Relaxed point defects in MgZnTe2 (P-4m2)

Each is one defect in a periodic cell, named by the atoms that it adds and removes. Nearby atoms may have rearranged, and its site needn't be the most stable one. Unless it was free, the lattice is the bulk crystal's, which may come from another functional.

As in place of one Te atom (AsMg12Te23Zn12, charge +1), relaxed in r2SCAN+rVV10:
48
Lattice="-4.4091 -8.8182 -6.3188 4.4091 -8.8182 6.3188 -8.8182 4.4091 6.3188" pbc="T T T"
Zn -2.15 -11.054 -3.08
Zn -7.137 -6.596 -2.799
Zn -2.585 -6.614 -2.738
Te -6.606 -8.84 -1.661
Te -2.065 -13.247 -1.576
Te -6.628 -4.353 -1.637
Te -2.188 -8.877 -1.538
Te -2.191 -4.341 -1.543
Mg -8.981 -4.401 -0.127
Mg -4.351 -13.183 -0.046
Mg -8.854 -8.791 0.016
Mg -4.414 -8.814 0.066
Mg 0.018 -8.807 0.115
Mg -13.008 -4.359 0.08
Mg -4.419 -4.424 0.05
Mg 0.014 -4.431 0.116
As 0.881 -15.433 1.382
Te -9.63 -2.186 1.401
Te -8.866 -6.541 1.611
Te -4.412 -11.037 1.67
Te 0.038 -11.048 1.731
Te -4.36 -6.599 1.692
Te -4.373 -2.19 1.671
Te 0.075 -2.186 1.734
Te 0.05 -6.62 1.783
Zn -6.635 -6.57 3.008
Zn -6.656 -11.034 3.077
Zn -2.209 -10.984 3.117
Zn -2.148 -2.243 3.134
Zn 2.226 -10.991 3.217
Zn -2.176 -6.621 3.221
Zn -6.152 -2.191 3.533
Te -6.66 -13.312 4.432
Te -6.671 -8.758 4.432
Te -6.674 -4.443 4.628
Te -6.669 0.059 4.633
Te -2.203 -8.846 4.683
Te 2.349 -8.813 4.739
Te -2.2 -4.399 4.672
Mg -4.551 -8.807 6.147
Mg 0.063 -8.844 6.263
Mg -4.438 -4.445 6.306
Mg -8.606 -8.873 6.401
Te -4.495 -6.686 7.913
Te -0.012 -6.623 7.899
Te -4.456 -2.215 7.932
Zn -2.27 -6.66 9.291
Zn -6.545 -2.208 9.566

As in place of one Te atom (AsMg12Te23Zn12, charge +3), relaxed in r2SCAN+rVV10:
48
Lattice="-4.4091 -8.8182 -6.3188 4.4091 -8.8182 6.3188 -8.8182 4.4091 6.3188" pbc="T T T"
Zn -6.63 -6.317 -2.9
Te -6.542 -8.671 -1.721
Te -2.16 -4.409 -1.666
Te -6.646 -4.189 -1.557
Te -2.137 -8.84 -1.517
Te -2.128 -13.978 -1.105
Mg -8.751 -8.797 -0.012
Mg -4.372 -4.426 0.021
Mg -4.447 -8.825 0.051
Mg -8.861 -4.457 0.067
As -1.734 -15.522 1.049
Te -4.422 -11.076 1.649
Te -4.336 -6.608 1.649
Te -0.014 -11.083 1.665
Te -8.698 -6.653 1.741
Te 0.069 -6.513 1.701
Te -8.7 -2.22 1.675
Te -4.298 -2.238 1.682
Te 0.037 -2.096 1.693
Zn -10.932 -6.039 2.807
Zn -6.608 -11.023 3.126
Zn -2.251 -10.941 3.106
Zn -2.153 -6.543 3.129
Zn -6.483 -2.213 3.13
Zn -6.436 -6.534 3.203
Zn -2.152 -2.106 3.199
Zn -10.375 -2.23 3.6
Te 2.122 -9.14 4.402
Te -2.191 -8.766 4.547
Te -6.424 -8.814 4.578
Te -2.15 -4.341 4.603
Te -6.563 -4.365 4.676
Te -6.551 -0.001 4.653
Te -6.742 -13.08 4.826
Mg -8.679 -8.25 5.854
Mg -0.004 -9.038 6.144
Mg -4.281 -8.845 6.316
Mg 4.06 -8.817 6.251
Mg -4.333 -4.333 6.288
Mg -8.738 0.075 6.343
Mg -0.172 -4.516 6.457
Mg -8.674 -4.369 6.455
Te 0.026 -6.882 7.943
Te -4.264 -6.601 7.898
Te -4.385 -2.173 7.999
Zn -6.513 -6.845 9.231
Zn -6.568 -2.492 9.419
Zn -2.602 -6.522 9.89

As in place of one Te atom (AsMg12Te23Zn12, charge +2, atomic moments summing to 0.5 μB), relaxed in r2SCAN+rVV10:
48
Lattice="-4.4091 -8.8182 -6.3188 4.4091 -8.8182 6.3188 -8.8182 4.4091 6.3188" pbc="T T T"
Zn -6.832 -6.417 -3.322
Te -6.602 -8.629 -1.787
Te -6.609 -4.353 -1.73
Te -2.164 -8.835 -1.569
Te -2.201 -4.453 -1.641
Te -2.108 -13.996 -1.07
Mg -4.495 -8.724 -0.013
Mg -8.777 -4.468 -0.032
Mg -4.445 -4.415 0.01
Mg 0.024 -4.362 0.071
As -1.012 -15.325 0.947
Te -4.413 -10.943 1.635
Te -8.695 -2.238 1.622
Te -0.045 -11.027 1.708
Te -8.71 -6.657 1.685
Te -4.365 -6.578 1.695
Te 0.062 -6.573 1.737
Te -4.348 -2.2 1.666
Te 0.01 -2.066 1.663
Zn -10.94 -6.08 2.776
Zn -6.589 -11.043 3.135
Zn -2.268 -10.948 3.168
Zn -6.514 -6.565 3.223
Zn -2.165 -6.566 3.179
Zn -6.507 -2.204 3.165
Zn -2.19 -2.081 3.196
Zn -10.387 -2.234 3.534
Te 2.13 -9.082 4.6
Te -6.503 -8.832 4.609
Te -2.184 -8.771 4.628
Te -2.131 -4.322 4.606
Te -6.607 -13.197 4.672
Te -6.556 -4.383 4.674
Te -6.64 -0.041 4.696
Mg -4.338 -8.798 6.323
Mg -0.025 -8.819 6.327
Mg -8.541 -8.67 6.336
Mg -4.325 -4.396 6.313
Mg -4.38 -0.018 6.268
Mg -8.701 -4.391 6.395
Mg -0.132 -4.411 6.48
Te -0.301 -6.657 8.041
Te -4.443 -6.613 7.977
Te -4.381 -2.2 8
Zn -6.624 -6.776 9.391
Zn -6.547 -2.516 9.454
Zn -2.386 -6.643 9.619
Mg -4.475 -4.328 12.497

As in place of one Te atom (AsMg24Te47Zn24, charge -1), relaxed in r2SCAN+rVV10:
96
Lattice="0 8.8182 12.6376 8.8182 -13.2274 0 8.8182 13.2274 0" pbc="T T T"
Mg 4.408 -4.411 0.005
Mg 8.817 -4.425 0.004
Mg 13.226 -4.409 0.005
Mg 4.385 0.026 0.005
Mg 8.816 0.008 0.002
Mg 13.248 0.029 0.008
Mg 4.384 4.38 0.006
Mg 8.817 4.401 0.003
Mg 13.249 4.381 0.005
Mg 8.817 8.833 0.003
Mg 8.816 -13.066 0.134
Mg 8.818 -8.979 0.135
As 8.817 -11.023 1.617
Te 8.821 -6.631 1.653
Te 4.399 -2.201 1.672
Te 8.82 -2.205 1.671
Te 13.241 -2.198 1.673
Te 4.35 2.203 1.693
Te 8.818 2.203 1.689
Te 13.282 2.206 1.692
Te 4.399 6.606 1.671
Te 8.821 6.614 1.673
Te 13.242 6.606 1.672
Te 8.819 11.039 1.654
Zn 1.951 2.206 2.997
Zn 15.682 2.212 2.995
Zn 6.569 2.201 3.133
Zn 11.064 2.204 3.138
Zn 6.641 -6.64 3.166
Zn 11.003 -6.641 3.167
Zn 6.608 -2.205 3.158
Zn 11.033 -2.204 3.159
Zn 6.607 6.613 3.16
Zn 11.035 6.613 3.16
Zn 11.002 11.048 3.168
Zn 6.639 11.052 3.17
Te 6.615 -4.413 4.642
Te 11.023 -4.413 4.643
Te 2.196 0.035 4.62
Te 6.61 0.003 4.647
Te 11.023 0.003 4.649
Te 15.44 0.038 4.621
Te 2.194 4.375 4.622
Te 6.605 4.403 4.645
Te 11.024 4.405 4.649
Te 15.442 4.378 4.623
Te 6.61 8.822 4.645
Te 11.026 8.821 4.646
Mg 8.817 -8.812 6.287
Mg 8.817 -4.412 6.322
Mg 4.377 0 6.298
Mg 8.815 -0.009 6.322
Mg 13.257 0 6.297
Mg 4.373 4.402 6.298
Mg 8.812 4.409 6.314
Mg 13.257 4.404 6.299
Mg 4.405 8.823 6.323
Mg 8.817 8.829 6.316
Mg 13.231 8.823 6.322
Mg 8.816 13.22 6.285
Te 8.818 -6.621 7.99
Te 8.819 -2.21 8.003
Te 4.417 2.2 7.989
Te 8.818 2.205 7.989
Te 13.22 2.201 7.989
Te 4.398 6.607 7.989
Te 8.819 6.618 7.991
Te 13.238 6.609 7.99
Te 4.398 11.029 7.996
Te 8.82 11.029 7.997
Te 13.241 11.029 7.995
Te 8.819 15.429 7.978
Zn 6.619 -2.205 9.516
Zn 11.02 -2.207 9.516
Zn 6.618 2.181 9.492
Zn 11.02 2.182 9.492
Zn 2.194 6.632 9.492
Zn 6.606 6.616 9.474
Zn 11.033 6.619 9.477
Zn 15.443 6.636 9.494
Zn 6.608 11.024 9.477
Zn 11.033 11.025 9.477
Zn 6.615 15.428 9.47
Zn 11.024 15.426 9.47
Te 6.649 0.001 10.993
Te 10.986 -0.001 10.993
Te 2.205 4.405 10.96
Te 6.614 4.408 10.96
Te 11.021 4.409 10.96
Te 15.431 4.408 10.96
Te 2.169 8.814 10.991
Te 6.606 8.818 10.968
Te 11.029 8.821 10.97
Te 15.463 8.817 10.993
Te 6.606 13.229 10.97
Te 11.029 13.228 10.97

As in place of one Te atom (AsMg24Te47Zn24, atomic moments summing to 0.6 μB), relaxed in r2SCAN+rVV10:
96
Lattice="0 8.8182 12.6376 8.8182 -13.2274 0 8.8182 13.2274 0" pbc="T T T"
Mg 8.813 -13.017 0.026
Mg 8.818 -9.03 0.027
Mg 8.818 -4.477 0.014
Mg 4.408 -4.409 0.005
Mg 13.226 -4.41 0.006
Mg 4.402 0.02 0.013
Mg 8.817 -0.01 0.007
Mg 13.232 0.022 0.009
Mg 4.402 4.387 0.012
Mg 8.818 4.418 0.008
Mg 13.232 4.39 0.005
Mg 8.816 8.889 0.012
Te 8.822 -6.738 1.661
Te 4.399 -2.2 1.673
Te 8.817 -2.244 1.673
Te 13.232 -2.2 1.671
Te 4.362 2.205 1.696
Te 8.818 2.203 1.683
Te 13.275 2.207 1.689
Te 4.409 6.607 1.674
Te 13.238 6.607 1.669
Te 8.822 6.653 1.671
Te 8.816 11.145 1.663
As 8.818 -11.027 1.759
Zn 2.037 2.21 3.063
Zn 6.585 2.203 3.149
Zn 11.055 2.204 3.144
Zn 15.6 2.204 3.064
Zn 6.626 -6.646 3.161
Zn 11.021 -6.649 3.164
Zn 6.607 -2.214 3.159
Zn 11.027 -2.211 3.158
Zn 6.616 6.622 3.162
Zn 11.032 6.62 3.159
Zn 6.618 11.061 3.165
Zn 11.01 11.059 3.166
Te 6.618 -4.427 4.636
Te 11.019 -4.426 4.634
Te 2.193 0.032 4.641
Te 6.612 -0.004 4.644
Te 11.023 -0.001 4.642
Te 15.436 0.031 4.644
Te 2.201 4.381 4.646
Te 6.612 4.411 4.647
Te 11.022 4.409 4.645
Te 15.437 4.38 4.641
Te 6.618 8.837 4.637
Te 11.013 8.833 4.635
Mg 8.817 -8.82 6.314
Mg 8.818 -4.414 6.316
Mg 4.395 0.01 6.309
Mg 8.817 -0.003 6.314
Mg 13.235 0.01 6.31
Mg 4.399 4.402 6.319
Mg 8.817 4.408 6.319
Mg 13.233 4.397 6.315
Mg 4.408 8.817 6.314
Mg 8.816 8.825 6.321
Mg 13.223 8.814 6.31
Mg 8.814 13.228 6.315
Te 8.82 -6.613 7.996
Te 8.82 -2.208 7.991
Te 4.415 2.201 8.006
Te 8.821 2.198 7.994
Te 13.223 2.2 8.009
Te 4.405 6.613 8.001
Te 8.818 6.613 7.996
Te 13.231 6.607 7.997
Te 4.421 11.026 7.98
Te 8.817 11.024 7.998
Te 13.218 11.023 7.977
Te 8.817 15.432 7.998
Zn 6.604 -2.21 9.464
Zn 11.036 -2.205 9.465
Zn 6.624 2.189 9.488
Zn 11.017 2.187 9.493
Zn 2.198 6.629 9.493
Zn 6.615 6.608 9.489
Zn 11.023 6.607 9.488
Zn 15.439 6.622 9.486
Zn 6.615 11.023 9.485
Zn 11.024 11.024 9.482
Zn 6.616 15.432 9.491
Zn 11.021 15.439 9.488
Te 6.63 -0.024 10.976
Te 11.01 -0.023 10.977
Te 2.203 4.421 10.973
Te 6.617 4.395 10.972
Te 11.021 4.396 10.972
Te 15.432 4.418 10.97
Te 2.191 8.84 10.977
Te 6.61 8.817 10.971
Te 11.024 8.816 10.969
Te 15.444 8.833 10.976
Te 6.609 13.226 10.976
Te 11.024 13.23 10.969
